Relaxed structures from a DFT study of the hcp Ru(0001) / about 10 Å of melt-quenched W2C / hcp Ru(0001) junction

They can include metastable forms and reference structures, such as a clean host or a free molecule. Learned potentials proposed many of the starting structures, and made any amorphous part.

One of the parted halves (C20Ru72W40), relaxed in r2SCAN with the first 24 atoms held:
132
Lattice="9.3677 0 0 -4.6838 8.1127 0 0 0 43" pbc="T T F"
Ru 3.123 0 6.5
Ru 7.806 0 6.5
Ru 0.781 1.352 6.5
Ru 5.464 1.352 6.5
Ru -1.561 2.704 6.5
Ru 3.123 2.704 6.5
Ru 0.781 4.056 6.5
Ru 5.464 4.056 6.5
Ru -1.561 5.408 6.5
Ru 3.123 5.408 6.5
Ru -3.903 6.761 6.5
Ru 0.781 6.761 6.5
Ru 0 0 8.631
Ru 4.684 0 8.631
Ru 2.342 1.352 8.631
Ru 7.026 1.352 8.631
Ru 0 2.704 8.631
Ru 4.684 2.704 8.631
Ru -2.342 4.056 8.631
Ru 2.342 4.056 8.631
Ru 0 5.408 8.631
Ru 4.684 5.408 8.631
Ru -2.342 6.761 8.631
Ru 2.342 6.761 8.631
Ru 3.107 0.004 10.741
Ru 7.808 0.01 10.743
Ru 0.787 1.381 10.747
Ru 5.462 1.357 10.747
Ru 3.121 5.391 10.732
Ru -3.896 6.755 10.743
Ru 0.765 6.752 10.738
Ru -1.553 2.724 10.755
Ru 3.119 2.699 10.758
Ru 0.775 4.042 10.776
Ru 5.476 4.053 10.769
Ru -1.565 5.393 10.767
Ru 0.039 0.036 12.786
Ru 4.652 0.004 12.815
Ru 2.317 6.734 12.81
Ru 2.307 1.339 12.944
Ru 7.025 1.408 12.855
Ru 4.696 2.708 12.891
Ru 2.334 4.039 12.89
Ru -0.006 5.384 12.9
Ru 4.672 5.397 12.869
Ru -2.326 6.752 12.888
Ru -0.015 2.69 13.001
Ru 7.025 4.042 12.963
Ru 3.095 8.107 14.786
Ru 3.089 5.403 14.936
Ru 0.798 6.789 14.937
Ru 5.397 6.763 14.943
Ru 5.467 1.286 14.976
Ru 3.159 2.674 15.023
Ru 0.809 4.064 15.145
Ru -1.491 5.408 15.135
Ru -1.547 8.102 15.079
Ru 5.398 4.042 15.18
Ru 0.749 1.316 15.263
Ru 7.781 2.644 15.293
C -3.163 5.561 16.289
C 4.339 7.858 16.325
C -0.133 8.094 16.646
W 2.152 7.937 17.12
W 2.644 4.023 17.172
W 0.309 5.77 17.234
W 2.617 1.337 17.267
C 7.508 1.93 17.347
W 5.174 2.305 17.334
W 4.449 5.943 17.406
W 0.021 3.116 17.469
W -2.368 4.124 17.503
W -2.076 6.874 17.574
W 0.126 0.618 18.131
C 2.341 5.995 18.071
C 1.524 2.447 18.808
W 4.714 0.112 18.918
W 7.371 1.734 19.496
C 5.305 1.937 19.51
W 1.472 4.692 19.548
C -1.526 6.822 19.637
W 3.388 2.743 19.743
W 5.563 6.455 19.761
W 2.932 7.156 19.775
W 5.68 3.916 19.894
W -1.219 4.765 19.969
W 2.198 0.505 20.134
C -0.146 0.394 20.337
W 0.342 2.456 20.643
W 0.115 6.875 21.094
C 1.957 5.88 21.161
W 4.987 1.438 21.622
W 3.644 4.754 21.568
W 7.272 3.033 22.113
C -1.082 5.434 22.188
W -3.148 5.534 22.181
W -4.273 8.065 22.344
W 2.407 2.052 22.49
W 0.875 4.578 22.497
W 2.448 7.275 22.662
W -1.588 7.566 23.038
C 0.521 7.94 22.998
C 7.997 0.921 23.287
C 5.769 2.336 23.333
C 2.996 3.857 23.308
C 4.395 6.296 23.408
W 0.018 2.403 23.697
W 5.098 4.142 24.064
W -1.423 4.778 24.407
C 3.151 2.947 24.465
W 4.477 1.319 24.624
C 0.674 4.51 24.636
W 2.794 5.453 24.683
W 0.487 6.689 24.667
W -3.327 6.613 24.867
W 7.076 2.232 24.986
W 3.824 7.981 25.117
W 1.743 1.223 25.216
C -1.469 7.721 25.248
C -0.283 2.043 25.948
Ru 3.296 3.438 26.411
Ru 1.034 4.828 26.58
Ru 5.661 4.813 26.565
Ru -1.338 6.273 26.672
Ru 1.111 7.699 26.727
Ru -1.344 3.64 26.893
Ru 3.42 0.751 27.046
Ru 5.576 2.208 26.974
Ru 3.37 6.21 26.974
Ru -3.767 7.612 27.137
Ru 7.983 0.964 27.269
Ru 1.043 2.318 27.365

One of the parted halves (Ru48), relaxed in r2SCAN with the first 24 atoms held:
48
Lattice="9.3677 0 0 -4.6838 8.1127 0 0 0 43" pbc="T T F"
Ru 1.86 0.936 33.441
Ru 6.544 0.936 33.441
Ru -0.482 2.288 33.441
Ru 4.202 2.288 33.441
Ru 1.86 3.64 33.441
Ru 6.544 3.64 33.441
Ru -0.482 4.992 33.441
Ru 4.202 4.992 33.441
Ru -2.823 6.345 33.441
Ru 1.86 6.345 33.441
Ru -0.482 7.697 33.441
Ru 4.202 7.697 33.441
Ru 3.422 0.936 35.572
Ru 8.106 0.936 35.572
Ru 1.08 2.288 35.572
Ru 5.764 2.288 35.572
Ru -1.262 3.64 35.572
Ru 3.422 3.64 35.572
Ru 1.08 4.992 35.572
Ru 5.764 4.992 35.572
Ru -1.262 6.345 35.572
Ru 3.422 6.345 35.572
Ru -3.604 7.697 35.572
Ru 1.08 7.697 35.572
Ru 1.864 0.937 29.258
Ru 6.548 0.936 29.258
Ru -0.477 2.287 29.258
Ru 4.205 2.288 29.258
Ru 1.864 3.64 29.258
Ru 6.548 3.641 29.258
Ru -0.478 4.993 29.258
Ru 4.207 4.991 29.258
Ru -2.82 6.345 29.258
Ru 1.865 6.345 29.258
Ru -0.477 7.696 29.258
Ru 4.205 7.697 29.258
Ru 3.424 0.936 31.309
Ru 8.108 0.936 31.308
Ru 1.082 2.288 31.308
Ru 5.766 2.288 31.309
Ru -1.259 3.64 31.309
Ru 3.424 3.64 31.308
Ru 1.082 4.993 31.309
Ru 5.766 4.993 31.308
Ru -1.26 6.345 31.308
Ru 3.424 6.344 31.309
Ru -3.602 7.697 31.309
Ru 1.082 7.697 31.308
